Relaxed structures: I41/amd Mo2N(100) on P63/mmc Ru(10-10)

1 cell of Mo2N(100) on 3 of Ru(10-10), with [010] along [0001]; the film is strained by +2.3% and +0.3% in the plane and −0.9% along its normal. The learned potential PET-MAD placed the film on the substrate, for up to three pairs of terminations. DFT then relaxed up to 6 Å on each side of the interface, with the rest of the substrate held and the rest of the film rigid, and the same atoms of each slab alone.

The strained slab of I41/amd Mo2N(100) alone (24 Mo and 12 N atoms), relaxed in r2SCAN+rVV10:
36
Lattice="0 4.2669 0 -8.0975 0 0 0 0 24" pbc="T T F"
N -6.099 1.204 6.611
N -3.788 3.338 6.61
Mo -0.063 1.204 6.843
Mo -1.727 3.339 6.842
Mo -3.978 1.204 6.877
Mo -5.909 3.338 6.877
N -8.021 1.204 8.82
Mo -5.909 1.204 8.824
Mo -3.978 3.338 8.825
N -1.866 3.339 8.82
Mo -2.072 1.205 8.898
Mo -7.815 3.337 8.898
N -5.944 1.204 10.936
N -3.945 3.338 10.936
Mo -8.047 1.206 10.98
Mo -3.831 1.205 10.976
Mo -6.058 3.337 10.977
Mo -1.842 3.337 10.98
Mo -5.778 1.196 13.033
Mo -4.109 3.346 13.033
N -7.88 1.198 13.083
Mo -1.867 1.211 13.069
Mo -8.02 3.335 13.068
N -2.012 3.346 13.084
N -5.891 1.205 15.115
N -4.002 3.335 15.114
Mo -8.043 1.206 15.225
Mo -3.716 1.203 15.153
Mo -6.175 3.338 15.152
Mo -1.848 3.331 15.229
Mo -5.8 1.205 17.096
Mo -4.083 3.342 17.096
Mo -1.833 1.208 17.177
Mo -8.046 3.341 17.176
N -7.817 1.204 17.444
N -2.067 3.337 17.446
